Relaxed structures from a DFT study of these cases:
- the reaction O-H* + Hf(NEtMe)4 → O-Hf(NEtMe)3* + HNEtMe (Hf(NEtMe)4 = tetrakis(ethylmethylamido)hafnium) at a full inhibitor layer of acetic acid (bound by AcOH + OH* → C2H3O2* + H2O; 3.4 per nm²), less one molecule per cell, on amorphous SiO2 with 4.1 OH per nm²
- tetrakis(ethylmethylamido)hafnium adsorbed on a full inhibitor layer of acetic acid (bound by AcOH + OH* → C2H3O2* + H2O; 3.4 per nm²), less one molecule per cell, on amorphous SiO2 with 4.1 OH per nm²
- the reaction [C2H3O2]* + Hf(NEtMe)4 → NEtMe* + [C2H3O2]Hf(NEtMe)3 (Hf(NEtMe)4 = tetrakis(ethylmethylamido)hafnium) at a full inhibitor layer of acetic acid (bound by AcOH + OH* → C2H3O2* + H2O; 3.4 per nm²), less one molecule per cell, on amorphous SiO2 with 4.1 OH per nm²
- the reaction O-H* + Hf(NEtMe)4 → O-Hf(NEtMe)3* + HNEtMe (Hf(NEtMe)4 = tetrakis(ethylmethylamido)hafnium) at a full inhibitor layer of acetic acid (bound by AcOH + OH* → C2H3O2* + H2O; 3.4 per nm²) on amorphous SiO2 with 4.1 OH per nm²
- tetrakis(ethylmethylamido)hafnium adsorbed on a full inhibitor layer of acetic acid (bound by AcOH + OH* → C2H3O2* + H2O; 3.4 per nm²) on amorphous SiO2 with 4.1 OH per nm²
- the reaction [C2H3O2]* + Hf(NEtMe)4 → NEtMe* + [C2H3O2]Hf(NEtMe)3 (Hf(NEtMe)4 = tetrakis(ethylmethylamido)hafnium) at a full inhibitor layer of acetic acid (bound by AcOH + OH* → C2H3O2* + H2O; 3.4 per nm²) on amorphous SiO2 with 4.1 OH per nm²

They can include metastable forms and reference structures, such as a clean host or a free molecule. Learned potentials proposed many of the starting structures, and made any amorphous part.

A slab (C22H54HfN4O65Si29), relaxed in r2SCAN+rVV10 with the first 34 atoms held:
175
Lattice="12.0481 0 0 -0.1842 12.0409 0 0 0 30" pbc="T T F"
H 6.495 8.504 6
H 1.397 2.37 6.221
H 5.891 4.253 6.189
H 11.44 11.547 6.236
O 0.269 11.591 6.618
O 0.771 2.226 6.933
O 8.161 3.645 7.092
H 10.633 4.226 7.212
Si 6.606 3.958 7.436
Si 6.571 8.685 7.449
Si 0.771 0.764 7.654
O 7.192 10.182 7.744
H 2.94 4.14 7.884
Si 9.444 3.98 8.027
O 5.941 2.668 8.148
O 7.549 7.546 8.092
O 5.076 8.57 8.086
O 2.237 0.405 8.21
O 6.488 5.182 8.481
O 9.145 0.083 8.704
O 11.695 0.874 8.784
O 9.067 5.368 8.81
O 3.884 10.753 8.875
O 9.703 2.679 8.951
Si 7.654 6.183 8.968
Si 7.948 10.878 9.001
Si 3.326 0.06 9.346
Si 10.2 1.178 9.301
Si 4.285 9.267 9.312
O 8.806 9.659 9.647
O 2.968 8.441 9.835
O 6.863 11.426 10.101
O 5.329 9.28 10.562
O 2.308 11.819 10.685
Si 3.017 4.309 9.328
O 3.07 5.904 9.433
O 4.476 1.159 9.658
Si 5.355 2.514 9.656
O 4.37 3.734 9.996
O 1.795 3.657 10.174
O 7.361 6.386 10.559
Si 2.862 7.018 10.553
O 6.537 2.645 10.771
O 10.309 1.077 10.91
O 1.399 6.765 11.203
Si 9.192 9.449 11.215
O 10.689 9.967 11.446
O 11.73 3.24 11.558
O 4.118 7.039 11.589
O 9.055 3.175 11.734
Si 1.293 3.335 11.682
Si 7.106 11.471 11.706
O 8.991 7.947 11.757
Si 10.449 2.343 11.92
Si 4.96 8.411 11.921
Si 7.608 2.475 11.963
Si 7.673 7.027 12.019
Si 1.974 0.306 12.12
O 7.863 0.883 12.111
O 8.207 10.38 12.084
O 1.977 1.95 12.217
O 0.259 11.882 12.239
O 6.394 7.938 12.488
O 1.617 4.611 12.674
Si 1.113 6.176 12.685
Si 11.415 10.641 12.72
O 5.853 11.193 12.689
O 3.973 9.259 12.876
O 7.947 5.977 13.235
O 11.624 6.286 13.205
O 2.697 11.591 13.214
O 0.291 9.451 13.29
O 10.669 1.845 13.443
O 7.153 2.938 13.459
O 1.894 7.226 13.657
O 10.298 11.259 13.755
H 4.462 6.237 13.905
Si 3.322 10.287 13.956
Si 1.139 8.525 14.319
Si 5.847 11.358 14.319
Si 10.179 0.668 14.43
H 5.845 5.272 14.463
O 6.087 0.886 14.623
Si 7.289 1.928 14.727
C 5.134 6.047 14.743
Si 11.206 6.644 14.759
O 9.668 7.042 14.84
O 8.668 1.09 14.853
Si 8.212 6.297 14.851
O 2.267 9.502 14.902
O 7.17 10.562 14.891
O 4.467 10.85 14.923
H 4.498 2.95 15.014
H 1.525 3.081 15.093
O 0.963 0.224 15.194
C 5.748 7.355 15.16
O 7.091 7.49 15.18
O 0.028 7.904 15.319
O 5.067 8.286 15.506
O 11.56 5.269 15.59
H 4.505 5.707 15.567
H 11.949 2.869 15.763
H 9.495 10.12 15.791
O 10.919 0.579 15.906
C 0.863 3.339 15.923
C 0.749 4.828 15.975
O 8.153 5.27 16.039
C 0.149 0.169 16.083
O 7.011 2.792 16.085
C 4.575 2.893 16.102
C 7.469 10.665 16.215
O 1.64 5.571 16.288
H 4.44 1.842 16.367
H 9.749 2.684 16.431
C 5.913 3.358 16.57
H 3.809 3.51 16.565
H 8.541 8.904 16.58
C 8.741 9.975 16.563
H 1.327 2.976 16.84
O 6.751 11.255 16.983
H 10.436 4.099 17.216
H 9.84 7.554 17.342
H 6.895 7.782 17.342
C 10.009 3.117 17.408
O 6.021 4.23 17.417
H 9.089 10.3 17.539
H 11.794 10.705 17.54
C 0.214 11.69 17.459
H 1.281 11.588 17.633
H 4.948 6.548 17.71
H 4.699 9.106 17.682
H 10.8 2.485 17.841
H 11.418 6.93 17.79
H 8.664 1.148 18.13
H 11.976 0.291 18.204
Hf 8.023 5.085 18.239
C 10.424 7.181 18.184
N 8.871 3.228 18.278
N 6.797 7.354 18.26
C 5.338 7.194 18.498
H 3.471 8.233 18.594
C 4.533 8.484 18.562
N 9.763 6.061 18.805
C 8.504 1.955 18.863
H 10.575 8.025 18.883
H 11.9 4.252 18.966
H 7.436 1.938 19.091
H 7.028 9.325 19.066
C 7.368 8.301 19.241
H 8.453 8.267 19.201
H 0.524 5.854 19.295
H 5.249 6.635 19.43
H 5.88 3.083 19.487
H 4.763 9.066 19.455
H 4.122 4.764 19.687
C 11.919 5.072 19.685
H 10.359 1.69 19.967
N 6.977 4.781 20.012
C 10.503 5.579 19.966
C 9.28 1.65 20.141
H 7.057 7.997 20.239
C 5.958 3.789 20.315
H 9.933 4.766 20.424
H 9.035 0.657 20.529
C 4.554 4.331 20.591
H 0.319 4.701 20.61
H 10.568 6.383 20.721
H 9.04 2.39 20.908
H 3.899 3.522 20.924
H 8.189 6.172 21.027
H 6.284 3.198 21.189
C 7.363 5.487 21.22
H 4.554 5.093 21.372
H 6.542 6.087 21.645
H 7.685 4.79 22.011

A slab (C19H45HfN3O65Si29), relaxed in r2SCAN+rVV10 with the first 34 atoms held:
162
Lattice="12.0481 0 0 -0.1842 12.0409 0 0 0 30" pbc="T T F"
H 6.495 8.504 6
H 1.397 2.37 6.221
H 5.891 4.253 6.189
H 11.44 11.547 6.236
O 0.269 11.591 6.618
O 0.771 2.226 6.933
O 8.161 3.645 7.092
H 10.633 4.226 7.212
Si 6.606 3.958 7.436
Si 6.571 8.685 7.449
Si 0.771 0.764 7.654
O 7.192 10.182 7.744
H 2.94 4.14 7.884
Si 9.444 3.98 8.027
O 5.941 2.668 8.148
O 7.549 7.546 8.092
O 5.076 8.57 8.086
O 2.237 0.405 8.21
O 6.488 5.182 8.481
O 9.145 0.083 8.704
O 11.695 0.874 8.784
O 9.067 5.368 8.81
O 3.884 10.753 8.875
O 9.703 2.679 8.951
Si 7.654 6.183 8.968
Si 7.948 10.878 9.001
Si 3.326 0.06 9.346
Si 10.2 1.178 9.301
Si 4.285 9.267 9.312
O 8.806 9.659 9.647
O 2.968 8.441 9.835
O 6.863 11.426 10.101
O 5.329 9.28 10.562
O 2.308 11.819 10.685
Si 3.014 4.303 9.324
O 3.042 5.898 9.442
O 4.473 1.162 9.659
Si 5.351 2.517 9.652
O 4.374 3.743 9.993
O 1.8 3.601 10.136
O 7.348 6.401 10.552
Si 2.852 7.017 10.562
O 6.544 2.647 10.751
O 10.324 1.092 10.911
O 1.401 6.757 11.237
Si 9.202 9.466 11.218
O 10.689 9.987 11.506
O 11.751 3.264 11.551
O 4.125 7.035 11.582
O 9.057 3.191 11.708
Si 1.321 3.319 11.661
O 8.994 7.959 11.741
Si 7.111 11.479 11.707
Si 10.46 2.376 11.902
Si 7.613 2.487 11.943
Si 4.958 8.408 11.917
Si 7.661 7.063 11.997
Si 1.982 0.29 12.129
O 7.861 0.895 12.11
O 8.221 10.398 12.086
O 1.978 1.927 12.206
O 0.281 11.842 12.298
O 6.399 7.975 12.489
O 1.725 4.584 12.618
Si 1.186 6.126 12.726
O 5.871 11.169 12.695
Si 11.384 10.653 12.805
O 3.98 9.238 12.897
O 7.915 6.027 13.222
O 2.723 11.586 13.224
O 11.706 6.133 13.291
O 10.667 1.902 13.433
O 7.14 2.969 13.425
O 0.18 9.435 13.444
O 1.927 7.265 13.631
O 10.291 11.332 13.832
Si 3.335 10.281 13.964
H 5.58 5.914 14.327
Si 5.873 11.358 14.324
Si 1.136 8.498 14.36
Si 10.175 0.764 14.457
O 6.075 0.899 14.564
H 4.594 3.115 14.598
H 4.21 7.026 14.553
Si 7.254 1.963 14.697
Si 8.231 6.401 14.798
Si 11.237 6.554 14.801
O 9.724 7.052 14.775
O 8.665 1.195 14.876
O 2.275 9.494 14.909
O 7.2 10.607 14.939
O 4.51 10.793 14.928
C 5.075 6.571 15.036
O 0.966 0.422 15.206
O 7.26 7.656 15.251
O 0.125 7.755 15.393
O 1.498 5.008 15.506
C 5.949 7.655 15.601
C 4.482 3.041 15.682
O 11.334 5.235 15.8
O 10.927 0.802 15.933
H 4.242 1.997 15.896
O 8.127 5.273 15.903
H 4.691 5.986 15.87
H 9.346 9.779 15.907
O 6.899 2.829 16.043
H 3.68 3.697 16.008
C 0.174 0.431 16.113
C 0.49 4.691 16.096
O 5.532 8.521 16.323
C 7.484 10.79 16.265
C 5.748 3.42 16.37
C 8.666 10.01 16.724
O 6.826 11.532 16.949
H 11.714 2.945 16.96
H 8.287 9.067 17.121
C 0.403 3.708 17.209
O 5.78 4.27 17.245
H 10.085 7.351 17.161
H 9.51 2.964 17.304
H 1.376 3.265 17.402
C 0.46 0.03 17.522
H 9.16 10.551 17.53
H -0.147 11.075 17.681
H 1.348 12.028 17.688
H 8.652 1.502 17.798
H 3.982 6.357 17.812
Hf 7.866 5.09 17.955
H 0.025 4.217 18.098
H 11.462 6.827 18.131
H 12.02 0.703 18.226
C 9.086 2.441 18.172
C 10.39 7.075 18.17
N 9.566 6.008 18.683
H 9.936 2.186 18.825
N 8.096 3.27 18.826
H 10.304 7.985 18.791
H 6.311 8.44 18.792
C 4.08 6.647 18.859
H 4.166 7.733 18.894
N 6.583 6.333 18.96
H 7.967 7.904 19.098
H 6.769 1.706 19.274
C 6.92 7.701 19.326
H 5.147 4.877 19.417
H 3.161 6.362 19.378
C 5.28 5.957 19.503
C 7.268 2.554 19.775
H 6.477 3.228 20.119
H 11.003 4.047 20.097
H 11.936 5.558 20.068
C 9.774 5.821 20.117
H 6.777 7.866 20.405
C 11.05 5.068 20.48
H 8.921 5.276 20.536
H 5.281 6.182 20.582
H 9.778 6.805 20.613
H 8.785 1.296 20.696
C 8.032 2.03 20.988
H 8.537 2.847 21.507
H 11.178 5.017 21.565
H 7.352 1.542 21.689

A slab (C22H54HfN4O65Si29), relaxed in r2SCAN+rVV10 with the first 34 atoms held:
175
Lattice="12.0481 0 0 -0.1842 12.0409 0 0 0 30" pbc="T T F"
H 6.495 8.504 6
H 1.397 2.37 6.221
H 5.891 4.253 6.189
H 11.44 11.547 6.236
O 0.269 11.591 6.618
O 0.771 2.226 6.933
O 8.161 3.645 7.092
H 10.633 4.226 7.212
Si 6.606 3.958 7.436
Si 6.571 8.685 7.449
Si 0.771 0.764 7.654
O 7.192 10.182 7.744
H 2.94 4.14 7.884
Si 9.444 3.98 8.027
O 5.941 2.668 8.148
O 7.549 7.546 8.092
O 5.076 8.57 8.086
O 2.237 0.405 8.21
O 6.488 5.182 8.481
O 9.145 0.083 8.704
O 11.695 0.874 8.784
O 9.067 5.368 8.81
O 3.884 10.753 8.875
O 9.703 2.679 8.951
Si 7.654 6.183 8.968
Si 7.948 10.878 9.001
Si 3.326 0.06 9.346
Si 10.2 1.178 9.301
Si 4.285 9.267 9.312
O 8.806 9.659 9.647
O 2.968 8.441 9.835
O 6.863 11.426 10.101
O 5.329 9.28 10.562
O 2.308 11.819 10.685
Si 3.005 4.299 9.337
O 2.986 5.892 9.497
O 4.478 1.165 9.665
Si 5.363 2.521 9.664
O 4.38 3.75 9.99
O 1.8 3.583 10.157
O 7.302 6.462 10.52
Si 2.842 7.032 10.606
O 6.559 2.664 10.779
O 10.334 1.08 10.904
Si 9.222 9.471 11.206
O 1.424 6.792 11.362
O 10.723 9.96 11.444
O 11.762 3.245 11.607
O 4.14 7.048 11.595
Si 1.337 3.307 11.69
O 9.011 7.961 11.723
Si 7.117 11.464 11.71
O 9.089 3.146 11.865
Si 4.963 8.425 11.928
O 7.912 0.867 12.047
Si 10.508 2.299 11.953
Si 7.606 2.439 11.993
Si 7.652 7.112 11.953
Si 1.998 0.286 12.133
O 8.226 10.379 12.085
O 1.995 1.918 12.226
O 0.302 11.822 12.268
O 6.41 8.007 12.516
O 1.776 4.559 12.652
Si 11.474 10.568 12.741
O 5.892 11.236 12.742
Si 1.227 6.094 12.83
O 3.988 9.255 12.904
O 7.91 5.982 13.063
O 0.358 9.351 13.245
O 2.751 11.604 13.226
O 10.775 1.744 13.44
O 7.102 2.832 13.488
O 11.792 6.015 13.484
H 9.281 3.94 13.588
O 1.974 7.17 13.805
O 10.383 11.158 13.811
H 5.699 4.877 14.013
Si 3.336 10.296 13.974
H 5.435 6.584 14.302
Si 10.262 0.589 14.446
Si 1.159 8.486 14.366
Si 5.902 11.349 14.384
O 9.261 4.29 14.49
Si 8.595 5.761 14.513
O 8.721 0.954 14.736
H 4.142 2.692 14.689
O 6.166 0.844 14.806
Si 7.393 1.884 14.807
C 5.348 5.596 14.757
O 9.711 6.887 14.823
O 2.282 9.504 14.915
O 7.142 10.404 14.923
O 4.512 10.791 14.946
H 2.419 2.571 15.014
H 4.318 5.391 15.031
Si 11.3 6.505 14.99
O 0.979 0.143 15.238
H 0.804 4.04 15.271
O 0.02 7.921 15.361
C 3.405 2.432 15.455
H 11.221 3.393 15.53
H 3.559 1.393 15.734
H 9.425 9.513 15.718
O 7.522 5.872 15.754
O 10.951 0.578 15.943
C -0.03 3.996 15.977
C 6.229 5.55 15.958
H 5.13 8.713 16.015
C 0.18 0.188 16.145
O 7.311 2.762 16.156
N 11.554 5.37 16.196
C 7.588 10.474 16.215
H 3.555 6.98 16.462
H 8.227 8.473 16.451
C 8.658 9.476 16.491
C 3.595 3.347 16.621
O 3.151 4.528 16.602
H 0.996 2.429 17.02
O 7.135 11.267 16.999
O 5.875 5.306 17.091
C 5.018 8.455 17.069
C 8.038 2.493 17.322
O 9.232 2.564 17.312
C 0.431 3.331 17.262
C 3.729 7.657 17.302
H 2.873 8.351 17.317
H 9.898 4.91 17.443
C 10.756 5.586 17.403
H 10.381 6.613 17.43
H 5.881 7.859 17.374
H 9.079 9.654 17.477
O 4.25 2.95 17.644
H 5.041 9.389 17.631
C 0.27 11.841 17.558
H -0.042 10.799 17.683
H 1.095 3.977 17.833
H 1.336 11.908 17.762
H 11.629 3.037 17.878
H 11.924 0.41 18.248
H 6.398 1.466 18.186
H 11.354 5.44 18.304
C 7.166 2.181 18.474
N 3.76 6.871 18.514
Hf 4.108 4.877 18.717
H 8.093 5.092 18.676
H 6.652 3.102 18.779
H 7.773 1.81 19.295
H 6.382 6.673 19.448
C 8.088 5.411 19.718
C 3.733 7.674 19.722
H 1.482 2.471 19.822
H 1.427 6.069 19.75
H 8.8 6.234 19.825
H 2.806 8.265 19.788
H 4.577 8.376 19.786
H 3.228 2.328 19.916
N 2.527 4.291 19.86
H 0.451 4.623 20.066
N 5.672 4.813 20.06
C 6.684 5.86 20.115
C 2.38 2.909 20.295
H 8.446 4.584 20.334
C 1.412 5.117 20.282
H 3.777 7.035 20.609
H 5.045 3.089 21.08
H 6.711 6.287 21.132
H 6.768 3.405 21.223
C 5.782 3.89 21.169
H 1.425 5.331 21.359
C 2.271 2.722 21.807
H 2.267 1.659 22.058
H 5.615 4.39 22.136
H 1.35 3.156 22.197
H 3.11 3.195 22.32

A slab (C11H27NO63Si29), relaxed in r2SCAN+rVV10 with the first 34 atoms held:
131
Lattice="12.0481 0 0 -0.1842 12.0409 0 0 0 30" pbc="T T F"
H 6.495 8.504 6
H 1.397 2.37 6.221
H 5.891 4.253 6.189
H 11.44 11.547 6.235
O 0.269 11.591 6.618
O 0.771 2.226 6.933
O 8.161 3.645 7.092
H 10.633 4.226 7.212
Si 6.606 3.958 7.436
Si 6.571 8.685 7.449
Si 0.771 0.764 7.654
O 7.192 10.182 7.744
H 2.94 4.14 7.884
Si 9.444 3.98 8.027
O 5.941 2.668 8.148
O 7.549 7.546 8.092
O 5.076 8.57 8.086
O 2.237 0.405 8.21
O 6.488 5.182 8.481
O 9.145 0.083 8.704
O 11.695 0.874 8.784
O 9.067 5.368 8.81
O 3.884 10.753 8.875
O 9.703 2.679 8.951
Si 7.654 6.183 8.968
Si 7.948 10.878 9.001
Si 3.326 0.06 9.346
Si 10.2 1.178 9.301
Si 4.285 9.267 9.312
O 8.806 9.659 9.647
O 2.968 8.441 9.835
O 6.863 11.426 10.101
O 5.329 9.28 10.562
O 2.308 11.819 10.685
Si 3.008 4.294 9.334
O 2.998 5.887 9.485
O 4.477 1.163 9.662
Si 5.363 2.516 9.663
O 4.381 3.745 9.991
O 1.802 3.576 10.152
O 7.31 6.457 10.521
Si 2.847 7.027 10.59
O 6.556 2.648 10.777
O 10.329 1.076 10.903
Si 9.214 9.475 11.21
O 1.412 6.801 11.313
O 10.703 9.993 11.462
O 11.756 3.233 11.596
O 4.139 7.04 11.587
Si 1.332 3.3 11.682
O 9.019 7.962 11.722
Si 7.105 11.463 11.714
Si 10.493 2.302 11.944
O 9.076 3.147 11.856
Si 4.967 8.414 11.924
Si 7.6 2.428 11.992
Si 7.667 7.103 11.954
Si 2.003 0.281 12.14
O 7.922 0.858 12.052
O 8.197 10.36 12.089
O 1.996 1.917 12.232
O 0.3 11.836 12.285
O 6.412 7.985 12.512
O 1.736 4.574 12.631
Si 1.18 6.11 12.771
Si 11.452 10.596 12.763
O 5.882 11.26 12.756
O 3.991 9.244 12.898
O 7.947 5.975 13.059
O 2.751 11.584 13.231
O 0.322 9.37 13.269
O 10.745 1.762 13.438
O 11.718 6.071 13.37
O 7.089 2.818 13.483
H 9.24 3.896 13.626
O 1.927 7.163 13.77
O 10.355 11.188 13.829
H 5.372 6.365 14.02
Si 3.34 10.273 13.979
H 5.619 4.637 14.175
Si 1.135 8.484 14.359
Si 5.891 11.357 14.402
Si 10.234 0.62 14.458
O 9.23 4.253 14.525
Si 8.57 5.732 14.535
H 11.978 3.782 14.562
C 5.275 5.526 14.706
O 6.134 0.853 14.839
O 8.697 0.984 14.773
Si 7.36 1.898 14.823
Si 11.322 6.473 14.932
O 9.723 6.805 14.905
O 2.282 9.471 14.91
O 7.149 10.431 14.929
H 4.237 5.414 15.003
O 4.521 10.744 14.96
O 0.952 0.07 15.253
H 2.252 4.295 15.394
O 0.005 7.895 15.355
H 1.845 2.584 15.548
C 0.137 3.916 15.624
O 7.457 5.903 15.715
H 9.402 9.501 15.743
O 10.958 0.689 15.936
C 1.598 3.586 15.906
C 6.109 5.772 15.921
N 11.832 5.281 15.994
C 0.204 0.366 16.154
O 7.201 2.822 16.151
H 11.516 3.227 16.152
C 7.566 10.472 16.235
H 8.187 8.462 16.455
C 8.626 9.461 16.508
H 1.829 3.631 16.972
O 5.685 5.884 17.035
O 7.096 11.245 17.026
O 9.22 2.781 17.161
C 8.039 2.963 17.238
C 11.734 5.516 17.429
H 9.04 9.622 17.499
C 0.562 0.442 17.599
H 11.378 6.528 17.627
H 1.601 0.166 17.743
H 11.031 4.81 17.885
H 0.658 5.414 17.923
H 0.378 1.457 17.956
H 11.768 11.825 18.17
H 6.753 4.305 18.263
C 7.278 3.367 18.453
H 6.522 2.609 18.667
H 7.958 3.471 19.293

A molecule (C11H27HfN3O2), relaxed in r2SCAN+rVV10:
44
C11H27HfN3O2
C -2.327 -2.58 -3.142
C -1.62 -1.717 -2.15
O -1.759 -0.453 -2.162
O -0.849 -2.232 -1.282
H -3.045 -2.003 -3.718
H -2.818 -3.404 -2.624
H -1.586 -3.019 -3.812
Hf -0.402 -0.21 -0.409
C 3.146 -0.297 1.284
C 1.675 -0.355 1.686
N 0.853 -1.214 0.842
C 1.103 -2.622 1.06
H 3.616 -1.281 1.334
H 3.703 0.371 1.945
H 3.239 0.075 0.262
H 1.589 -0.684 2.735
H 1.27 0.665 1.658
H 2.122 -2.921 0.781
H 0.413 -3.223 0.471
H 0.97 -2.886 2.12
C 1.663 -0.11 -2.685
C 1.682 1.282 -2.069
N 0.692 1.406 -1.02
C 0.713 2.72 -0.415
H 1.838 -0.881 -1.924
H 2.448 -0.222 -3.434
H 0.708 -0.304 -3.182
H 2.69 1.493 -1.673
H 1.504 2.032 -2.857
H 1.689 2.936 0.049
H -0.05 2.799 0.361
H 0.527 3.512 -1.156
C -1.578 1.411 3.249
C -1.907 0.236 2.33
N -1.726 0.521 0.917
C -2.676 1.486 0.386
H -1.69 1.117 4.294
H -2.238 2.262 3.074
H -0.549 1.74 3.094
H -2.946 -0.082 2.511
H -1.266 -0.61 2.584
H -2.535 1.611 -0.693
H -2.569 2.479 0.84
H -3.713 1.156 0.542

A slab (C20H52HfN4O64Si29), relaxed in r2SCAN+rVV10 with the first 34 atoms held:
170
Lattice="12.0481 0 0 -0.1842 12.0409 0 0 0 30" pbc="T T F"
H 6.495 8.504 6
H 1.397 2.37 6.221
H 5.891 4.253 6.189
H 11.44 11.547 6.236
O 0.269 11.591 6.618
O 0.771 2.226 6.933
O 8.161 3.645 7.092
H 10.633 4.226 7.212
Si 6.606 3.958 7.436
Si 6.571 8.685 7.449
Si 0.771 0.764 7.654
O 7.192 10.182 7.744
H 2.94 4.14 7.884
Si 9.444 3.98 8.027
O 5.941 2.668 8.148
O 7.549 7.546 8.092
O 5.076 8.57 8.086
O 2.237 0.405 8.21
O 6.488 5.182 8.481
O 9.145 0.083 8.704
O 11.695 0.874 8.784
O 9.067 5.368 8.81
O 3.884 10.753 8.875
O 9.703 2.679 8.951
Si 7.654 6.183 8.968
Si 7.948 10.878 9.001
Si 3.326 0.06 9.346
Si 10.2 1.178 9.301
Si 4.285 9.267 9.312
O 8.806 9.659 9.647
O 2.968 8.441 9.835
O 6.863 11.426 10.101
O 5.329 9.28 10.562
O 2.308 11.819 10.685
Si 2.994 4.297 9.329
O 2.979 5.89 9.49
O 4.471 1.165 9.662
Si 5.349 2.524 9.656
O 4.366 3.751 9.985
O 1.786 3.565 10.124
O 7.305 6.467 10.517
Si 2.835 7.03 10.595
O 6.53 2.66 10.77
O 10.338 1.098 10.904
Si 9.206 9.484 11.215
O 1.408 6.809 11.331
O 10.692 10.012 11.483
O 11.738 3.279 11.569
O 4.132 7.043 11.591
O 9.046 3.179 11.748
Si 1.309 3.314 11.657
O 9.008 7.973 11.739
Si 7.109 11.484 11.713
Si 10.458 2.365 11.922
Si 4.968 8.411 11.923
Si 7.603 2.467 11.96
Si 7.665 7.092 11.954
Si 2.01 0.297 12.133
O 7.899 0.887 12.054
O 8.201 10.383 12.094
O 1.973 1.927 12.208
O 0.328 11.819 12.347
O 6.405 7.963 12.526
O 1.756 4.577 12.594
Si 1.218 6.104 12.797
Si 11.434 10.602 12.791
O 5.889 11.256 12.758
O 3.992 9.259 12.89
O 7.965 5.928 13.025
O 0.255 9.346 13.318
O 2.761 11.63 13.253
O 10.726 1.812 13.403
O 11.749 6.079 13.401
O 7.075 2.854 13.455
O 1.965 7.208 13.745
O 10.398 11.239 13.882
H 5.699 4.666 14.016
Si 3.354 10.295 13.965
H 5.173 6.328 14.203
Si 1.154 8.489 14.36
Si 5.899 11.368 14.399
Si 10.275 0.692 14.472
O 9.249 4.241 14.547
Si 8.574 5.698 14.496
C 5.263 5.372 14.724
O 6.129 0.874 14.815
O 8.703 1.007 14.753
Si 7.362 1.902 14.75
Si 11.278 6.535 14.9
O 9.691 6.828 14.853
O 2.261 9.532 14.891
H 4.276 5.041 15.039
O 7.163 10.466 14.954
O 4.532 10.748 14.959
H 9.494 3.871 15.421
O 1.494 4.802 15.444
O 0.072 7.839 15.391
O 7.434 5.901 15.662
O 11.088 0.806 15.862
C 6.157 5.549 15.903
H 9.566 9.848 15.877
O 7.281 2.789 16.134
O 11.464 5.362 16.056
H 3.419 7.299 16.145
C 0.578 4.684 16.223
C 7.606 10.557 16.244
H 8.414 8.59 16.258
H 10.759 1.479 16.47
C 8.717 9.604 16.519
O 9.366 2.973 16.925
H 3.23 5.796 17.049
O 7.129 11.341 17.025
C 8.178 2.801 17.144
H 4.172 3.723 17.117
O 5.802 5.442 17.054
C 3.18 6.884 17.139
H 0.947 2.833 17.173
H 2.124 7.141 17.341
C 0.59 3.827 17.443
H 3.952 9.321 17.4
H 9.005 9.66 17.564
H 11.659 3.774 17.911
H 4.819 2.309 17.955
C 4.104 3.144 18.037
H 3.108 2.689 18.058
H 1.316 4.245 18.145
N 4.058 7.377 18.174
H 6.999 7.678 18.218
H 8.498 6.75 18.257
C 3.853 8.8 18.367
H 7.085 1.634 18.497
C 7.574 2.612 18.476
H 6.789 3.363 18.635
H 2.812 8.985 18.693
C 7.71 7.19 18.892
H 5.836 9.407 19.008
H 8.332 2.682 19.249
N 4.358 3.97 19.205
Hf 5.051 5.94 19.286
C 4.806 9.431 19.367
H 8.179 7.977 19.505
H 4.542 10.478 19.526
N 7.054 6.184 19.703
H 2.243 2.208 19.931
H 8.786 5.02 19.89
H 2.42 6.331 20.2
H 4.762 8.915 20.328
H 4.714 2.265 20.393
C 4.13 3.202 20.428
C 8.02 5.499 20.529
C 2.665 2.858 20.698
H 2.068 3.771 20.745
H 6.826 3.724 20.889
H 8.577 6.232 21.139
N 4.306 6.473 21.119
C 2.86 6.597 21.167
H 4.506 3.778 21.276
C 7.405 4.461 21.449
H 2.554 7.632 21.389
H 2.569 2.339 21.655
H 2.395 5.947 21.921
H 8.184 3.929 22
H 6.014 7.021 22.149
H 6.737 4.925 22.173
C 4.935 6.985 22.319
H 4.612 8.027 22.495
H 4.921 5.133 23.459
C 4.638 6.18 23.585
H 3.578 6.21 23.841
H 5.193 6.585 24.434
